Relaxed structures from a DFT study of one Na atom on free-standing pristine graphene

They can include metastable forms and reference structures, such as a clean host or a free molecule. Learned potentials proposed many of the starting structures, and made any amorphous part.

A slab (C72Na), relaxed in r2SCAN+rVV10:
73
Lattice="14.7285 0 0 -7.3642 12.7552 0 0 0 14" pbc="T T F"
C 1.232 0.712 5.926
C 3.685 0.709 5.933
C 6.137 0.708 5.921
C 8.589 0.708 5.917
C 11.041 0.709 5.925
C 13.494 0.712 5.923
C -0.001 1.424 5.922
C 2.46 1.421 5.934
C 4.911 1.418 5.926
C 7.363 1.418 5.913
C 9.815 1.418 5.914
C 12.266 1.421 5.924
C -0.001 2.842 5.92
C 2.456 2.838 5.926
C 4.91 2.835 5.916
C 7.363 2.834 5.9
C 9.816 2.835 5.897
C 12.27 2.838 5.908
C -1.23 3.548 5.905
C 1.228 3.548 5.917
C 3.683 3.545 5.918
C 6.136 3.544 5.902
C 8.589 3.544 5.889
C 11.043 3.545 5.892
C -1.229 4.963 5.888
C 1.227 4.963 5.903
C 3.681 4.962 5.907
C 6.136 4.96 5.893
C 8.59 4.96 5.878
C 11.045 4.961 5.877
C -2.457 5.67 5.876
C -0.001 5.671 5.889
C 2.454 5.671 5.903
C 4.908 5.669 5.9
C 7.363 5.669 5.884
C 9.817 5.669 5.874
C -2.456 7.086 5.874
C -0.001 7.087 5.884
C 2.453 7.086 5.9
C 4.907 7.085 5.903
C 7.363 7.084 5.891
C 9.819 7.085 5.878
C -3.683 7.794 5.88
C -1.229 7.795 5.88
C 1.226 7.795 5.893
C 3.68 7.794 5.907
C 6.135 7.792 5.904
C 8.591 7.792 5.891
C -3.681 9.21 5.896
C -1.228 9.212 5.891
C 1.225 9.212 5.902
C 3.679 9.21 5.917
C 6.134 9.208 5.918
C 8.592 9.208 5.908
C -4.908 9.917 5.911
C -2.455 9.92 5.901
C -0.001 9.921 5.902
C 2.452 9.92 5.916
C 4.906 9.917 5.926
C 7.363 9.913 5.922
C -4.904 11.334 5.927
C -2.453 11.337 5.918
C -0.001 11.337 5.914
C 2.451 11.337 5.924
C 4.902 11.334 5.933
C 7.363 11.331 5.924
C -6.132 12.044 5.925
C -3.679 12.047 5.929
C -1.227 12.047 5.919
C 1.224 12.047 5.92
C 3.676 12.047 5.931
C 6.13 12.044 5.926
Na 14.725 0.002 8.126

A slab (C72Na), relaxed in r2SCAN+rVV10:
73
Lattice="14.7285 0 0 -7.3642 12.7552 0 0 0 14" pbc="T T F"
C 1.218 0.688 5.894
C 3.679 0.691 5.919
C 6.13 0.693 5.934
C 8.582 0.694 5.934
C 11.035 0.693 5.923
C 13.485 0.69 5.907
C -0.016 1.4 5.895
C 2.451 1.4 5.902
C 4.904 1.403 5.929
C 7.356 1.403 5.937
C 9.808 1.403 5.93
C 12.26 1.403 5.916
C -0.015 2.824 5.902
C 2.451 2.824 5.909
C 4.904 2.821 5.932
C 7.356 2.82 5.938
C 9.808 2.82 5.932
C 12.26 2.82 5.921
C -1.244 3.533 5.919
C 1.218 3.536 5.909
C 3.679 3.533 5.928
C 6.13 3.53 5.938
C 8.582 3.529 5.937
C 11.034 3.53 5.929
C -1.239 4.949 5.928
C 3.675 4.95 5.934
C 6.129 4.947 5.938
C 8.582 4.946 5.936
C 11.036 4.947 5.933
C 1.218 4.953 5.928
C -2.466 5.657 5.933
C -0.011 5.659 5.931
C 2.447 5.659 5.934
C 4.902 5.657 5.937
C 7.355 5.655 5.936
C 9.809 5.655 5.934
C -2.464 7.073 5.934
C -0.01 7.074 5.936
C 2.446 7.075 5.937
C 4.901 7.073 5.934
C 7.355 7.072 5.931
C 9.81 7.072 5.931
C -3.692 7.781 5.931
C -1.238 7.782 5.936
C 1.218 7.782 5.937
C 3.673 7.782 5.934
C 6.127 7.781 5.929
C 8.582 7.78 5.927
C -3.691 9.197 5.927
C -1.236 9.198 5.935
C 1.218 9.199 5.936
C 3.673 9.198 5.929
C 6.127 9.197 5.921
C 8.582 9.196 5.92
C -4.919 9.904 5.92
C -2.464 9.905 5.93
C -0.01 9.907 5.936
C 2.445 9.907 5.932
C 4.899 9.905 5.922
C 7.354 9.904 5.915
C -4.917 11.32 5.914
C -2.462 11.322 5.928
C -0.009 11.323 5.935
C 2.445 11.323 5.93
C 4.898 11.322 5.917
C 7.353 11.32 5.907
C -6.147 12.025 5.905
C -3.689 12.029 5.919
C -1.236 12.032 5.933
C 1.218 12.032 5.934
C 3.671 12.032 5.923
C 6.125 12.029 5.908
Na 1.208 2.095 8.106

A slab (C72Na, net moment 1 μB), relaxed in r2SCAN+rVV10:
73
Lattice="14.7285 0 0 -7.3642 12.7552 0 0 0 14" pbc="T T F"
C 9.743 1.539 5.728
C 9.768 2.946 5.705
C 11.005 3.638 5.732
C -3.54 9.207 5.74
C -2.334 9.933 5.705
C -2.354 11.35 5.732
C 6.142 0.739 5.82
C 8.575 0.77 5.787
C 10.942 0.876 5.837
C 7.345 1.469 5.794
C 7.34 2.89 5.831
C 12.23 2.923 5.804
C 8.552 3.636 5.782
C 11.031 5.04 5.781
C -2.432 5.689 5.821
C -2.402 7.097 5.796
C -3.622 7.812 5.799
C -1.168 7.802 5.823
C -1.128 9.225 5.773
C 0.085 11.371 5.835
C -3.585 12.054 5.811
C -1.153 12.074 5.775
C 3.682 0.696 5.935
C 4.9 1.429 5.907
C 12.176 1.548 5.878
C -1.239 3.538 5.929
C -1.214 4.959 5.902
C 8.573 5.047 5.879
C 9.804 5.76 5.85
C 9.828 7.18 5.917
C -4.713 9.914 5.856
C 0.083 9.949 5.862
C -4.749 11.319 5.892
C 1.303 12.102 5.899
C 4.89 2.839 5.996
C 6.114 3.578 5.966
C 0.012 5.655 5.988
C 0.041 7.085 5.954
C 1.293 9.244 6.049
C 13.246 0.668 6.146
C 2.392 1.308 6.071
C -0.065 2.726 6.067
C 2.402 2.745 6.1
C 1.175 3.454 6.098
C 3.638 3.491 6.092
C 1.203 4.897 6.086
C 6.125 4.991 6.1
C 7.358 5.742 6.068
C 1.259 7.8 6.085
C 8.611 7.927 6.135
C 8.775 9.366 6.141
C 2.559 11.421 6.114
C 3.723 12.282 6.119
C 1.145 0.515 6.16
C -0.127 1.25 6.156
C 3.649 4.911 6.178
C 2.427 5.616 6.175
C 4.879 5.641 6.241
C 2.444 7.046 6.232
C -6.046 11.806 6.158
C 7.388 7.146 6.271
C 2.493 9.971 6.251
C 3.652 7.748 6.447
C 7.949 10.545 6.412
C 5.156 12.157 6.395
C 4.882 7.038 6.452
C 6.136 7.729 6.596
C 3.623 9.18 6.584
C 6.015 9.029 7.02
C 4.806 9.727 7.013
C 6.75 10.28 6.98
C 5.522 10.989 6.971
Na 7.2 12.477 8.295

A slab (C72Na, net moment 1 μB), relaxed in r2SCAN+rVV10:
73
Lattice="14.7285 0 0 -7.3642 12.7552 0 0 0 14" pbc="T T F"
Na 6.818 11.781 5.696
C 9.768 2.945 6.943
C 8.575 0.77 7.03
C 7.345 1.469 7.044
C 9.743 1.537 6.965
C 12.232 2.922 7.05
C 8.551 3.635 7.031
C 11.006 3.637 6.973
C 11.031 5.039 7.03
C -3.543 9.208 6.993
C -1.13 9.224 7.027
C -2.337 9.933 6.956
C -2.356 11.351 6.984
C -1.154 12.075 7.026
C 6.14 0.739 7.075
C 10.944 0.873 7.078
C 12.178 1.545 7.121
C 7.339 2.89 7.086
C 8.573 5.046 7.138
C -2.432 5.688 7.075
C 9.803 5.759 7.105
C -2.403 7.096 7.051
C -3.623 7.812 7.054
C -1.169 7.802 7.081
C -4.717 9.915 7.117
C 0.082 9.948 7.118
C 0.084 11.371 7.086
C -3.587 12.055 7.07
C 1.302 12.101 7.147
C 3.68 0.696 7.207
C 4.899 1.428 7.174
C -1.239 3.536 7.193
C 6.114 3.578 7.237
C -1.214 4.958 7.165
C 0.04 7.084 7.223
C 9.827 7.179 7.177
C -4.752 11.32 7.153
C -0.065 2.725 7.345
C 4.89 2.839 7.273
C 0.012 5.655 7.261
C 7.359 5.741 7.343
C 1.291 9.244 7.315
C 13.246 0.672 7.426
C 2.39 1.308 7.355
C 2.401 2.745 7.389
C 1.174 3.453 7.384
C 3.638 3.491 7.379
C 1.202 4.897 7.371
C 6.125 4.99 7.38
C 1.258 7.8 7.359
C 8.611 7.925 7.406
C 8.772 9.366 7.415
C 2.557 11.42 7.369
C 3.724 12.28 7.375
C 1.144 0.519 7.463
C -0.125 1.252 7.454
C 3.649 4.911 7.469
C 2.426 5.616 7.463
C 4.879 5.64 7.529
C 2.444 7.047 7.515
C 2.492 9.972 7.517
C -6.043 11.809 7.451
C 7.389 7.145 7.55
C 4.883 7.038 7.738
C 3.651 7.75 7.728
C 7.951 10.545 7.712
C 5.153 12.159 7.682
C 6.137 7.732 7.88
C 3.623 9.184 7.858
C 6.016 9.033 8.304
C 4.805 9.732 8.292
C 6.748 10.288 8.277
C 5.525 10.993 8.263

A slab (C72Na, net moment 1 μB), relaxed in r2SCAN+rVV10:
73
Lattice="14.7285 0 0 -7.3642 12.7552 0 0 0 14" pbc="T T F"
Na 13.903 0.16 5.676
C 6.183 7.644 7.006
C 6.246 9.016 6.972
C 8.694 9.094 7.006
C 7.472 9.722 6.968
C 7.416 6.973 7.057
C 8.659 7.69 7.057
C 4.928 7.023 7.216
C -4.867 9.869 7.215
C 4.891 5.614 7.344
C 7.37 5.6 7.305
C 9.872 7.045 7.306
C -3.627 9.198 7.342
C 5.173 9.855 7.272
C 7.28 11.071 7.273
C 6.118 4.911 7.391
C -3.633 7.785 7.392
C 3.756 7.823 7.374
C 3.842 9.275 7.445
C -4.969 11.284 7.374
C 3.656 4.921 7.5
C 2.512 7.112 7.525
C -2.407 9.921 7.496
C 5.838 11.126 7.477
C -6.268 11.935 7.452
C -3.731 12.008 7.522
C 3.601 0.665 7.61
C 4.853 2.8 7.611
C 3.622 3.499 7.586
C 6.09 3.513 7.589
C 8.586 4.952 7.559
C 2.46 5.669 7.566
C 9.825 5.667 7.561
C -2.408 7.11 7.592
C -1.17 7.826 7.614
C 1.306 7.845 7.612
C -1.159 9.242 7.584
C -2.457 11.332 7.561
C 1.081 0.618 7.675
C 6.091 0.703 7.745
C 2.34 1.348 7.652
C 4.843 1.384 7.662
C 2.379 2.783 7.675
C 1.224 4.959 7.709
C 0.061 7.129 7.667
C 1.348 9.28 7.651
C 0.083 9.96 7.671
C 2.609 10.006 7.666
C -1.223 12.047 7.702
C 7.316 2.839 7.777
C 1.173 3.517 7.765
C 8.539 3.579 7.834
C 11.038 5.021 7.838
C -2.438 5.712 7.783
C 0.026 5.707 7.752
C 0.052 11.371 7.758
C -0.157 1.352 7.904
C 7.31 1.428 7.871
C -0.074 2.808 7.924
C -1.212 5.013 7.879
C 2.592 11.441 7.887
C 1.289 12.094 7.916
C 5.201 12.235 7.935
C 8.547 0.757 8.029
C -1.251 3.607 8.037
C 13.233 0.763 8.097
C 9.747 2.938 8.114
C 10.987 3.655 8.116
C 3.758 12.304 8.081
C 9.709 1.539 8.225
C 12.218 2.986 8.23
C 10.926 0.908 8.322
C 12.151 1.618 8.324

A slab (C72Na, net moment 1 μB), relaxed in r2SCAN+rVV10:
73
Lattice="14.7285 0 0 -7.3642 12.7552 0 0 0 14" pbc="T T F"
C -3.533 9.186 5.737
C -4.689 9.925 5.666
C -4.687 11.341 5.665
C -3.534 12.083 5.733
C -2.338 9.919 5.822
C -2.337 11.352 5.82
C 3.74 0.73 5.931
C -3.627 7.789 5.937
C 8.769 9.416 5.928
C -5.964 11.849 5.914
C 1.242 0.548 6.098
C 2.461 1.348 6.063
C 4.939 1.466 6.077
C -2.426 7.053 6.082
C 9.821 7.173 6.069
C 8.605 7.974 6.114
C -1.177 9.192 6.088
C 7.991 10.63 6.089
C -1.177 12.08 6.086
C 6.159 0.754 6.153
C 2.452 2.782 6.218
C 4.922 2.885 6.216
C -2.444 5.635 6.22
C 9.814 5.74 6.223
C -1.206 7.764 6.157
C -0.012 1.254 6.326
C 7.355 1.479 6.348
C -0.01 2.709 6.336
C 7.355 2.908 6.345
C 1.213 3.46 6.306
C 3.675 3.547 6.268
C 6.135 3.627 6.302
C -1.23 4.895 6.304
C 11.037 4.973 6.272
C 8.577 5.062 6.31
C -0.009 5.611 6.345
C 7.355 5.816 6.338
C -0.009 7.04 6.349
C 7.354 7.271 6.335
C -1.233 3.46 6.37
C 11.035 3.547 6.414
C 8.575 3.626 6.384
C 1.212 4.894 6.381
C 3.673 4.973 6.411
C 6.134 5.062 6.37
C -0.01 9.921 6.355
C -0.01 11.351 6.354
C 13.463 0.548 6.548
C 8.551 0.754 6.544
C 12.258 2.782 6.459
C 9.788 2.885 6.47
C 2.426 5.635 6.467
C 4.896 5.739 6.458
C 1.187 7.763 6.544
C 6.712 10.628 6.547
C 12.249 1.348 6.611
C 9.771 1.466 6.613
C 2.408 7.052 6.611
C 4.888 7.172 6.612
C 6.104 7.973 6.557
C 1.159 9.192 6.619
C 1.158 12.08 6.618
C 5.94 9.415 6.737
C 5.94 11.849 6.736
C 10.971 0.729 6.752
C 3.609 7.788 6.752
C 2.32 9.918 6.881
C 2.32 11.352 6.88
C 3.516 9.186 6.956
C 4.672 9.925 7.015
C 4.671 11.341 7.018
C 3.517 12.084 6.956
Na -6.827 12.15 8.335
